Trigonal Ta2AgTe4 from first principles

Ta2AgTe4 was built from Nb2AgTe4 (P3m1; itself a constructed crystal) by replacing Nb by Ta.

Method
r2SCAN+rVV10: meta-GGA DFT (VASP), gave the structure
HSE06: hybrid DFT (VASP), at the r2SCAN+rVV10 geometry
rev-vdW-DF2: plane-wave DFT (VASP), relaxed for itself

Computing times, on virtual CPUs of a shared Intel Xeon server
Method | k-points | One run
r2SCAN+rVV10 (VASP) | 12×12×3 | 3.3 min on 4 CPUs
rev-vdW-DF2 (VASP) | 12×12×3 | 97 s on 6 CPUs
HSE06 (VASP) | 10×10×2 | 11 min on 16 CPUs
One run is the wall time to compute the 7-atom cell from scratch, at fixed geometry with those k-points, plus any analysis of its bands, orbitals and charges, which differs between methods. HSE06 (VASP) takes its exact exchange from every second k-point along each axis.

A machine-learned potential finds that this structure, once disturbed, distorts and gains at least 7 meV per atom. HSE06 tends to make a metal's bands too wide and its moments too large, so a GGA is often nearer to measurement. The density of states is a broadened average over interpolated bands, and can be 20% or more from the value at the Fermi level itself.

Structure
data_Ta2AgTe4
_symmetry_space_group_name_H-M 'P3m1'
_symmetry_Int_Tables_number 156
_cell_length_a 3.731
_cell_length_b 3.731
_cell_length_c 15.078
_cell_angle_alpha 90
_cell_angle_beta 90
_cell_angle_gamma 120
loop_
_atom_site_label
_atom_site_fract_x
_atom_site_fract_y
_atom_site_fract_z
Ta1 0 0 0.2485
Ta2 0.3333 0.6667 0.7075
Ag1 0 0 0.0016
Te1 0 0 0.5894
Te2 0 0 0.8247
Te3 0.3333 0.6667 0.1298
Te4 0.3333 0.6667 0.3665

Properties
Formation energy (eV/atom): r2SCAN+rVV10 gives −0.270, rev-vdW-DF2 gives −0.197
Volume per atom (Å³): r2SCAN+rVV10 gives 25.96, rev-vdW-DF2 gives 25.78
Density of states at E_F (states/eV per atom): r2SCAN+rVV10 gives 0.57, HSE06 gives 0.42, rev-vdW-DF2 gives 0.62

It has no band gap in r2SCAN+rVV10, and the states at the Fermi level are mainly Ta d. It has none in HSE06 either.